Relaxed structures: Fd-3m MgCu2(110) on Pnma SrGd2O4(001)

2 cells of MgCu2(110) on 2 of SrGd2O4(001), with [001] along [010]; the film is strained by +2.5% and −0.6% in the plane and −0.3% along its normal. The learned potential PET-MAD placed the film on the substrate, for up to three pairs of terminations. DFT then relaxed up to 6 Å on each side of the interface, with the rest of the substrate held and the rest of the film rigid, and the same atoms of each slab alone.

The interface (40 Cu, 32 Gd, 20 Mg, 64 O and 16 Sr atoms), relaxed in r2SCAN+rVV10:
172
Lattice="6.9009 0 0 0 10.0542 0 0 0 48" pbc="T T F"
O 0.864 5.298 6.612
O 4.314 5.298 6.612
O 2.588 2.175 7.241
O 6.039 2.175 7.241
Sr 0.863 7.497 7.371
Sr 4.314 7.497 7.371
Gd 2.589 4.376 7.537
Gd 6.039 4.376 7.537
Gd 0.863 0.983 7.737
Gd 4.314 0.983 7.737
O 2.588 9.358 7.833
O 6.038 9.358 7.833
O 2.588 6.479 8.855
O 6.039 6.479 8.855
O 0.862 3.813 9.222
O 4.312 3.813 9.222
O 0.863 0.709 9.872
O 4.313 0.709 9.872
Gd 0.862 5.779 10.303
Gd 4.313 5.779 10.303
Gd 2.588 9.222 10.258
Gd 6.038 9.222 10.258
Sr 2.587 2.591 10.638
Sr 6.037 2.591 10.638
O 0.863 7.955 11.066
O 4.313 7.955 11.066
O 2.588 5.135 11.504
O 6.038 5.135 11.504
O 2.588 0.107 12.3
O 6.038 0.107 12.3
O 0.863 2.873 12.746
O 4.313 2.873 12.746
Sr 2.588 7.541 13.107
Sr 6.038 7.541 13.107
Gd 0.863 0.748 13.549
Gd 4.313 0.748 13.549
Gd 2.588 4.195 13.571
Gd 6.038 4.195 13.571
O 0.863 5.755 13.946
O 4.313 5.755 13.946
O 0.863 8.743 14.681
O 4.313 8.743 14.681
O 2.588 1.311 15.113
O 6.038 1.311 15.113
O 2.588 4.299 15.848
O 6.038 4.299 15.848
Gd 0.863 5.859 16.223
Gd 4.313 5.859 16.223
Gd 2.588 9.307 16.245
Gd 6.038 9.307 16.245
Sr 0.863 2.513 16.687
Sr 4.313 2.513 16.687
O 2.588 7.181 17.048
O 6.038 7.181 17.048
O 0.863 9.947 17.494
O 4.313 9.947 17.494
O 0.863 4.92 18.291
O 4.313 4.92 18.291
O 2.588 2.154 18.736
O 6.038 2.154 18.736
Sr 0.863 7.54 19.097
Sr 4.313 7.54 19.097
Gd 2.588 4.28 19.539
Gd 6.038 4.28 19.539
Gd 0.863 0.832 19.561
Gd 4.313 0.832 19.561
O 2.588 9.326 19.936
O 6.038 9.326 19.936
O 2.588 6.338 20.671
O 6.038 6.338 20.671
O 0.863 3.716 21.104
O 4.313 3.716 21.104
O 0.863 0.728 21.838
O 4.313 0.728 21.838
Gd 0.863 5.775 22.235
Gd 4.313 5.775 22.235
Gd 2.588 9.222 22.214
Gd 6.038 9.222 22.214
Sr 2.588 2.514 22.678
Sr 6.038 2.514 22.678
O 0.863 7.9 23.038
O 4.313 7.9 23.038
O 2.588 5.135 23.484
O 6.038 5.135 23.484
O 2.583 0.133 24.234
O 6.006 0.16 24.215
O 0.866 2.913 24.708
O 4.315 2.91 24.703
Sr 2.582 7.524 25.132
Sr 6.027 7.543 25.095
Gd 0.839 0.752 25.436
Gd 4.294 0.768 25.492
Gd 2.602 4.178 25.562
Gd 6.043 4.185 25.567
O 0.872 5.738 25.995
O 4.329 5.75 25.987
O 0.784 8.822 26.568
O 4.311 8.793 26.573
O 2.552 1.343 26.982
O 6.028 1.346 27.023
O 2.635 4.228 27.893
O 6.053 4.242 27.88
Gd 2.493 9.286 28.118
Gd 0.909 5.798 28.238
Gd 4.341 5.865 28.224
Gd 5.967 9.326 28.174
Sr 0.893 2.4 28.473
O 2.601 7.141 28.487
Sr 4.343 2.472 28.665
O 6.097 7.155 28.789
O 4.203 0.138 29.206
O 0.789 0.064 29.394
Cu 6.422 7.346 30.714
Cu 3.284 0.103 30.858
Cu 2.864 4.885 30.935
Cu 6.656 2.721 31.116
Mg 0.465 0.002 31.379
Mg 2.27 7.528 31.909
Cu 4.742 3.783 32.026
Mg 0.42 5.077 32.016
Cu 4.724 6.242 32.034
Cu 4.88 1.31 32.135
Mg 2.263 2.483 32.097
Cu 4.833 8.768 32.075
Cu 6.614 7.541 33.081
Cu 3.015 10.036 33.164
Cu 3.055 5.039 33.29
Cu 6.514 2.536 33.385
Mg 3.951 7.56 34.434
Cu 1.364 8.785 34.428
Mg 5.751 10.032 34.358
Cu 1.383 1.252 34.48
Mg 3.972 2.492 34.504
Cu 1.361 3.777 34.486
Mg 5.652 5.037 34.471
Cu 1.333 6.293 34.452
Cu 6.494 7.562 35.595
Cu 3.118 10.031 35.623
Cu 6.561 2.486 35.735
Cu 3.068 5.051 35.697
Mg 0.504 0 36.903
Cu 4.809 1.256 36.904
Mg 2.214 2.513 36.904
Cu 4.811 3.769 36.904
Mg 0.504 5.027 36.903
Cu 4.809 6.283 36.904
Mg 2.214 7.54 36.904
Cu 4.811 8.796 36.904
Cu 6.537 2.512 38.128
Cu 3.084 5.025 38.129
Cu 6.537 7.539 38.128
Cu 3.084 10.052 38.129
Mg 3.983 2.511 39.247
Mg 5.635 5.025 39.246
Mg 3.983 7.539 39.247
Mg 5.635 10.052 39.246
Cu 1.359 1.255 39.31
Cu 1.358 3.77 39.31
Cu 1.359 6.282 39.31
Cu 1.358 8.797 39.31
Cu 6.631 2.511 40.639
Cu 2.983 5.024 40.644
Cu 6.631 7.538 40.639
Cu 2.983 10.051 40.644
Cu 4.808 1.255 41.545
Cu 4.809 3.77 41.544
Cu 4.808 6.282 41.545
Cu 4.809 8.797 41.544
Mg 2.306 2.511 41.621
Mg 0.402 5.025 41.625
Mg 2.306 7.538 41.621
Mg 0.402 10.052 41.625

The strained slab of Fd-3m MgCu2(110) alone (40 Cu and 20 Mg atoms), relaxed in r2SCAN+rVV10:
60
Lattice="6.9009 0 0 0 10.0542 0 0 0 24" pbc="T T F"
Cu 6.574 2.459 6.646
Cu 2.928 4.971 6.646
Cu 6.574 7.485 6.645
Cu 2.928 9.998 6.646
Mg 2.222 2.458 7.667
Mg 0.379 4.971 7.668
Mg 2.222 7.485 7.667
Mg 0.379 9.999 7.666
Cu 4.751 1.201 7.759
Cu 4.751 3.715 7.76
Cu 4.751 6.228 7.759
Cu 4.751 8.742 7.759
Cu 6.487 2.458 8.955
Cu 3.016 4.972 8.955
Cu 6.487 7.485 8.954
Cu 3.016 9.999 8.955
Cu 1.302 1.202 10.164
Mg 3.894 2.458 10.169
Cu 1.301 3.715 10.164
Mg 5.609 4.972 10.169
Cu 1.301 6.229 10.164
Mg 3.893 7.485 10.169
Cu 1.301 8.742 10.164
Mg 5.609 9.998 10.169
Cu 6.475 2.458 11.372
Cu 3.027 4.972 11.373
Cu 6.475 7.486 11.372
Cu 3.028 9.999 11.373
Cu 4.751 1.202 12.609
Mg 2.156 2.459 12.609
Cu 4.752 3.715 12.608
Mg 0.446 4.973 12.608
Cu 4.751 6.229 12.609
Mg 2.156 7.486 12.609
Cu 4.752 8.742 12.608
Mg 0.446 10 12.608
Cu 6.479 2.458 13.832
Cu 3.026 4.971 13.833
Cu 6.479 7.485 13.832
Cu 3.026 9.998 13.833
Cu 1.301 1.201 15.015
Mg 3.925 2.458 14.952
Cu 1.3 3.716 15.015
Mg 5.577 4.971 14.951
Cu 1.301 6.228 15.015
Mg 3.925 7.485 14.952
Cu 1.3 8.743 15.015
Mg 5.577 9.998 14.951
Cu 6.573 2.457 16.343
Cu 2.925 4.97 16.349
Cu 6.573 7.484 16.343
Cu 2.925 9.997 16.349
Cu 4.749 1.201 17.249
Cu 4.751 3.716 17.249
Cu 4.749 6.228 17.249
Cu 4.751 8.743 17.249
Mg 2.248 2.457 17.326
Mg 0.344 4.971 17.329
Mg 2.248 7.484 17.326
Mg 0.344 9.998 17.329

The interface (40 Cu, 32 Gd, 20 Mg, 64 O and 16 Sr atoms), relaxed in r2SCAN+rVV10:
172
Lattice="6.9009 0 0 0 10.0542 0 0 0 50.4" pbc="T T F"
O 0.864 5.298 7.42
O 4.314 5.298 7.42
O 2.588 2.175 8.049
O 6.039 2.175 8.049
Sr 0.863 7.497 8.179
Sr 4.314 7.497 8.179
Gd 2.589 4.376 8.345
Gd 6.039 4.376 8.345
Gd 0.863 0.983 8.545
Gd 4.314 0.983 8.545
O 2.588 9.358 8.641
O 6.038 9.358 8.641
O 2.588 6.479 9.663
O 6.039 6.479 9.663
O 0.862 3.813 10.03
O 4.312 3.813 10.03
O 0.863 0.709 10.68
O 4.313 0.709 10.68
Gd 0.862 5.779 11.111
Gd 4.313 5.779 11.111
Gd 2.588 9.222 11.066
Gd 6.038 9.222 11.066
Sr 2.587 2.591 11.446
Sr 6.037 2.591 11.446
O 0.863 7.955 11.874
O 4.313 7.955 11.874
O 2.588 5.135 12.312
O 6.038 5.135 12.312
O 2.588 0.107 13.109
O 6.038 0.107 13.109
O 0.863 2.873 13.554
O 4.313 2.873 13.554
Sr 2.588 7.541 13.915
Sr 6.038 7.541 13.915
Gd 0.863 0.748 14.357
Gd 4.313 0.748 14.357
Gd 2.588 4.195 14.379
Gd 6.038 4.195 14.379
O 0.863 5.755 14.754
O 4.313 5.755 14.754
O 0.863 8.743 15.489
O 4.313 8.743 15.489
O 2.588 1.311 15.921
O 6.038 1.311 15.921
O 2.588 4.299 16.656
O 6.038 4.299 16.656
Gd 0.863 5.859 17.032
Gd 4.313 5.859 17.032
Gd 2.588 9.307 17.053
Gd 6.038 9.307 17.053
Sr 0.863 2.513 17.495
Sr 4.313 2.513 17.495
O 2.588 7.181 17.856
O 6.038 7.181 17.856
O 0.863 9.947 18.302
O 4.313 9.947 18.302
O 0.863 4.92 19.099
O 4.313 4.92 19.099
O 2.588 2.154 19.544
O 6.038 2.154 19.544
Sr 0.863 7.54 19.905
Sr 4.313 7.54 19.905
Gd 2.588 4.28 20.347
Gd 6.038 4.28 20.347
Gd 0.863 0.832 20.369
Gd 4.313 0.832 20.369
O 2.588 9.326 20.745
O 6.038 9.326 20.745
O 2.588 6.338 21.479
O 6.038 6.338 21.479
O 0.863 3.716 21.912
O 4.313 3.716 21.912
O 0.863 0.728 22.646
O 4.313 0.728 22.646
Gd 0.863 5.775 23.043
Gd 4.313 5.775 23.043
Gd 2.588 9.222 23.022
Gd 6.038 9.222 23.022
Sr 2.588 2.514 23.486
Sr 6.038 2.514 23.486
O 0.863 7.9 23.846
O 4.313 7.9 23.846
O 2.588 5.135 24.292
O 6.038 5.135 24.292
O 6.069 0.15 25.04
O 2.587 0.192 25.011
O 0.85 2.915 25.531
O 4.325 2.934 25.48
Sr 2.597 7.521 25.839
Sr 6.05 7.541 25.991
Gd 4.328 0.793 26.24
Gd 0.882 0.766 26.283
Gd 2.586 4.167 26.38
Gd 6.03 4.194 26.367
O 0.882 5.735 26.784
O 4.274 5.744 26.797
O 0.956 8.787 27.347
O 4.303 8.84 27.339
O 2.655 1.408 27.795
O 6.013 1.375 27.811
O 2.562 4.269 28.71
O 6.008 4.274 28.733
Gd 2.664 9.291 28.871
Gd 0.834 5.908 29.007
Gd 4.303 5.853 29.023
Gd 6.059 9.343 28.961
O 6.007 7.178 29.058
Sr 0.845 2.497 29.347
Sr 4.316 2.421 29.435
O 0.929 0.203 29.846
O 2.595 7.19 29.768
O 4.362 0.058 30.2
Cu 2.118 4.542 31.429
Cu 1.709 10.025 31.505
Mg 2.538 7.273 31.866
Mg 4.486 9.878 32.182
Cu 0.121 6.031 32.439
Cu 0.12 3.533 32.513
Mg 4.516 4.781 32.546
Cu 0.116 8.537 32.603
Cu 0.061 1.09 32.736
Mg 2.623 2.273 32.705
Cu 5.222 7.287 33.515
Cu 5.203 2.344 33.608
Cu 1.832 4.851 33.71
Cu 1.926 9.78 33.727
Mg 1.051 7.314 34.834
Cu 3.599 1.018 34.931
Cu 3.559 3.561 34.945
Mg 6.182 4.824 34.927
Cu 3.603 6.061 34.884
Cu 3.625 8.558 34.882
Mg 6.124 9.791 34.879
Mg 0.916 2.287 35.014
Cu 5.294 2.292 36.11
Cu 1.858 4.835 36.124
Cu 5.341 7.308 36.062
Cu 1.856 9.795 36.116
Cu 0.132 1.028 37.35
Mg 2.726 2.286 37.349
Mg 4.436 4.799 37.35
Cu 0.132 6.055 37.35
Mg 2.726 7.313 37.349
Mg 4.436 9.826 37.35
Cu 0.131 3.542 37.35
Cu 0.131 8.569 37.35
Cu 1.872 4.798 38.539
Cu 1.872 9.825 38.539
Cu 5.316 2.285 38.58
Cu 5.316 7.312 38.58
Mg 0.965 2.283 39.728
Mg 6.174 4.797 39.739
Mg 0.965 7.311 39.728
Mg 6.174 9.824 39.739
Cu 3.591 1.037 39.763
Cu 3.592 3.534 39.763
Cu 3.591 6.064 39.763
Cu 3.592 8.561 39.763
Cu 1.867 4.799 40.932
Cu 1.867 9.826 40.932
Cu 5.245 2.284 41.085
Cu 5.245 7.312 41.085
Cu 0.127 1.027 42.097
Cu 0.125 3.544 42.096
Cu 0.127 6.054 42.097
Cu 0.125 8.571 42.096
Mg 2.639 2.283 42.2
Mg 4.489 4.797 42.164
Mg 2.639 7.31 42.2
Mg 4.489 9.824 42.164
Cu 1.944 4.794 43.238
Cu 1.944 9.822 43.238

The strained slab of Fd-3m MgCu2(110) alone (40 Cu and 20 Mg atoms), relaxed in r2SCAN+rVV10:
60
Lattice="6.9009 0 0 0 10.0542 0 0 0 25.6" pbc="T T F"
Cu 1.971 4.813 6.871
Cu 1.972 9.841 6.871
Mg 2.694 2.3 7.912
Mg 4.554 4.813 7.921
Mg 2.694 7.327 7.912
Mg 4.554 9.84 7.921
Cu 0.169 1.053 8.04
Cu 0.169 3.546 8.04
Cu 0.168 6.081 8.039
Cu 0.168 8.573 8.039
Cu 5.28 2.299 9.033
Cu 5.28 7.327 9.033
Cu 1.917 4.814 9.165
Cu 1.918 9.838 9.165
Cu 3.638 1.044 10.356
Mg 1.021 2.3 10.389
Cu 3.639 3.556 10.356
Mg 6.215 4.813 10.377
Cu 3.639 6.071 10.357
Mg 1.021 7.326 10.389
Cu 3.639 8.583 10.357
Mg 6.216 9.84 10.377
Cu 5.36 2.3 11.551
Cu 1.912 4.813 11.576
Cu 5.36 7.327 11.551
Cu 1.912 9.841 11.575
Cu 0.183 1.043 12.806
Mg 2.777 2.301 12.806
Cu 0.182 3.557 12.807
Mg 4.487 4.814 12.807
Cu 0.183 6.07 12.806
Mg 2.777 7.328 12.806
Cu 0.182 8.584 12.807
Mg 4.487 9.841 12.807
Cu 5.367 2.3 14.037
Cu 1.924 4.813 13.996
Cu 5.367 7.327 14.037
Cu 1.924 9.84 13.996
Cu 3.643 1.052 15.22
Mg 1.016 2.298 15.185
Cu 3.643 3.549 15.22
Mg 6.225 4.812 15.196
Cu 3.643 6.079 15.22
Mg 1.016 7.325 15.185
Cu 3.643 8.576 15.22
Mg 6.225 9.839 15.196
Cu 1.919 4.814 16.389
Cu 1.919 9.841 16.389
Cu 5.296 2.299 16.542
Cu 5.296 7.327 16.542
Cu 0.178 1.042 17.554
Cu 0.176 3.559 17.553
Mg 4.54 4.812 17.621
Cu 0.178 6.069 17.554
Cu 0.176 8.586 17.553
Mg 4.54 9.839 17.621
Mg 2.69 2.297 17.657
Mg 2.69 7.325 17.657
Cu 1.996 4.809 18.695
Cu 1.996 9.836 18.695

The interface (40 Cu, 32 Gd, 20 Mg, 64 O and 16 Sr atoms), relaxed in r2SCAN+rVV10:
172
Lattice="6.9009 0 0 0 10.0542 0 0 0 50.4" pbc="T T F"
O 0.864 5.298 7.673
O 4.314 5.298 7.673
O 2.588 2.175 8.301
O 6.039 2.175 8.301
Sr 0.863 7.497 8.432
Sr 4.314 7.497 8.432
Gd 2.589 4.376 8.598
Gd 6.039 4.376 8.598
Gd 0.863 0.983 8.797
Gd 4.314 0.983 8.797
O 2.588 9.358 8.893
O 6.038 9.358 8.893
O 2.588 6.479 9.915
O 6.039 6.479 9.915
O 0.862 3.813 10.282
O 4.312 3.813 10.282
O 0.863 0.709 10.933
O 4.313 0.709 10.933
Gd 2.588 9.222 11.319
Gd 6.038 9.222 11.319
Gd 0.862 5.779 11.363
Gd 4.313 5.779 11.363
Sr 2.587 2.591 11.699
Sr 6.037 2.591 11.699
O 0.863 7.955 12.126
O 4.313 7.955 12.126
O 2.588 5.135 12.564
O 6.038 5.135 12.564
O 2.588 0.107 13.361
O 6.038 0.107 13.361
O 0.863 2.873 13.806
O 4.313 2.873 13.806
Sr 2.588 7.541 14.167
Sr 6.038 7.541 14.167
Gd 0.863 0.748 14.61
Gd 4.313 0.748 14.61
Gd 2.588 4.195 14.631
Gd 6.038 4.195 14.631
O 0.863 5.755 15.007
O 4.313 5.755 15.007
O 0.863 8.743 15.741
O 4.313 8.743 15.741
O 2.588 1.311 16.174
O 6.038 1.311 16.174
O 2.588 4.299 16.908
O 6.038 4.299 16.908
Gd 0.863 5.859 17.284
Gd 4.313 5.859 17.284
Gd 2.588 9.307 17.305
Gd 6.038 9.307 17.305
Sr 0.863 2.513 17.748
Sr 4.313 2.513 17.748
O 2.588 7.181 18.109
O 6.038 7.181 18.109
O 0.863 9.947 18.554
O 4.313 9.947 18.554
O 0.863 4.92 19.351
O 4.313 4.92 19.351
O 2.588 2.154 19.797
O 6.038 2.154 19.797
Sr 0.863 7.54 20.158
Sr 4.313 7.54 20.158
Gd 0.863 0.832 20.621
Gd 4.313 0.832 20.621
Gd 2.588 4.28 20.6
Gd 6.038 4.28 20.6
O 2.588 9.326 20.997
O 6.038 9.326 20.997
O 2.588 6.338 21.732
O 6.038 6.338 21.732
O 0.863 3.716 22.164
O 4.313 3.716 22.164
O 0.863 0.728 22.899
O 4.313 0.728 22.899
Gd 0.863 5.775 23.296
Gd 4.313 5.775 23.296
Gd 2.588 9.222 23.274
Gd 6.038 9.222 23.274
Sr 2.588 2.514 23.738
Sr 6.038 2.514 23.738
O 0.863 7.9 24.099
O 4.313 7.9 24.099
O 2.588 5.135 24.544
O 6.038 5.135 24.544
O 6.032 0.118 25.314
O 2.592 0.158 25.282
O 0.85 2.89 25.775
O 4.332 2.896 25.795
Sr 2.593 7.523 26.108
Sr 6.053 7.556 26.334
Gd 0.868 0.726 26.531
Gd 4.306 0.743 26.539
Gd 2.58 4.176 26.617
Gd 6.053 4.213 26.58
O 0.907 5.747 27.027
O 4.282 5.739 27.009
O 0.943 8.821 27.677
O 4.258 8.821 27.677
O 2.57 1.322 28.086
O 6.038 1.255 28.136
O 2.568 4.244 28.912
O 6.066 4.237 28.896
O 6.047 7.177 29.119
Gd 4.356 5.834 29.228
Gd 2.607 9.239 29.209
Gd 0.849 5.838 29.28
Gd 5.985 9.336 29.35
Sr 4.313 2.524 29.535
Sr 0.831 2.343 29.569
O 2.633 7.063 30.053
O 4.138 0.303 30.507
O 0.94 9.967 30.466
Mg 2.904 6.541 32.048
Cu 5.444 0.126 32.244
Mg 3.05 1.156 32.185
Cu 5.519 5.113 32.174
Mg 0.971 8.998 32.196
Cu 5.516 7.59 32.25
Cu 5.566 2.676 32.364
Mg 1.165 3.889 32.432
Cu 3.703 3.887 33.166
Cu 0.408 6.351 33.195
Cu 0.358 1.389 33.326
Cu 3.768 8.814 33.356
Cu 2.06 0.081 34.523
Mg 4.618 6.351 34.543
Cu 2.009 7.648 34.511
Mg 4.671 1.362 34.626
Cu 2.096 2.581 34.572
Cu 2.064 5.139 34.583
Mg 6.311 8.899 34.604
Mg 6.317 3.894 34.672
Cu 3.783 3.862 35.735
Cu 0.302 6.393 35.727
Cu 0.351 1.35 35.782
Cu 3.757 8.877 35.796
Cu 5.5 0.097 37.015
Mg 2.904 1.353 37.015
Cu 5.501 2.61 37.014
Mg 1.194 3.868 37.014
Cu 5.5 5.124 37.015
Mg 2.904 6.38 37.015
Cu 5.501 7.637 37.014
Mg 1.194 8.895 37.014
Cu 0.328 1.353 38.22
Cu 3.771 3.866 38.218
Cu 0.328 6.38 38.22
Cu 3.771 8.893 38.218
Cu 2.051 0.097 39.427
Mg 4.647 1.352 39.419
Cu 2.049 2.612 39.427
Mg 6.352 3.865 39.419
Cu 2.051 5.124 39.427
Mg 4.647 6.379 39.419
Cu 2.049 7.64 39.427
Mg 6.352 8.893 39.419
Cu 0.33 1.353 40.635
Cu 3.772 3.868 40.634
Cu 0.33 6.38 40.635
Cu 3.772 8.895 40.634
Cu 5.5 0.097 41.843
Cu 5.5 2.609 41.844
Cu 5.5 5.124 41.843
Cu 5.5 7.636 41.844
Mg 2.962 1.352 41.91
Mg 1.133 3.865 41.91
Mg 2.962 6.379 41.91
Mg 1.133 8.893 41.91
Cu 0.435 1.351 42.954
Cu 3.66 3.866 42.951
Cu 0.435 6.378 42.954
Cu 3.66 8.893 42.951

The strained slab of Fd-3m MgCu2(110) alone (40 Cu and 20 Mg atoms), relaxed in r2SCAN+rVV10:
60
Lattice="6.9009 0 0 0 10.0542 0 0 0 24" pbc="T T F"
Mg 3.021 1.266 6.588
Mg 1.111 3.78 6.589
Mg 3.021 6.293 6.589
Mg 1.111 8.806 6.588
Cu 5.517 0.009 6.697
Cu 5.516 2.523 6.697
Cu 5.516 5.036 6.697
Cu 5.516 7.55 6.697
Cu 0.426 1.266 7.625
Cu 3.706 3.78 7.625
Cu 0.426 6.293 7.626
Cu 3.706 8.807 7.625
Cu 2.066 0.009 8.955
Mg 4.682 1.266 8.993
Cu 2.066 2.523 8.955
Mg 6.351 3.779 8.993
Cu 2.066 5.037 8.955
Mg 4.682 6.293 8.993
Cu 2.066 7.55 8.955
Mg 6.351 8.807 8.993
Cu 0.34 1.266 10.141
Cu 3.793 3.78 10.14
Cu 0.34 6.293 10.141
Cu 3.793 8.807 10.14
Cu 5.517 0.01 11.395
Mg 2.921 1.266 11.395
Cu 5.518 2.523 11.394
Mg 1.211 3.781 11.394
Cu 5.517 5.037 11.395
Mg 2.921 6.294 11.395
Cu 5.518 7.55 11.394
Mg 1.211 8.808 11.394
Cu 0.344 1.266 12.6
Cu 3.788 3.779 12.598
Cu 0.344 6.293 12.6
Cu 3.788 8.806 12.598
Cu 2.068 0.01 13.807
Mg 4.664 1.265 13.799
Cu 2.066 2.526 13.807
Mg 6.369 3.779 13.799
Cu 2.068 5.037 13.807
Mg 4.664 6.292 13.799
Cu 2.066 7.553 13.807
Mg 6.369 8.806 13.799
Cu 0.347 1.266 15.015
Cu 3.788 3.781 15.014
Cu 0.347 6.293 15.015
Cu 3.788 8.808 15.014
Cu 5.517 0.01 16.223
Cu 5.517 2.522 16.224
Cu 5.517 5.037 16.223
Cu 5.517 7.55 16.224
Mg 2.978 1.265 16.29
Mg 1.15 3.779 16.29
Mg 2.978 6.292 16.29
Mg 1.15 8.806 16.29
Cu 0.452 1.264 17.334
Cu 3.677 3.779 17.331
Cu 0.452 6.291 17.334
Cu 3.677 8.806 17.331
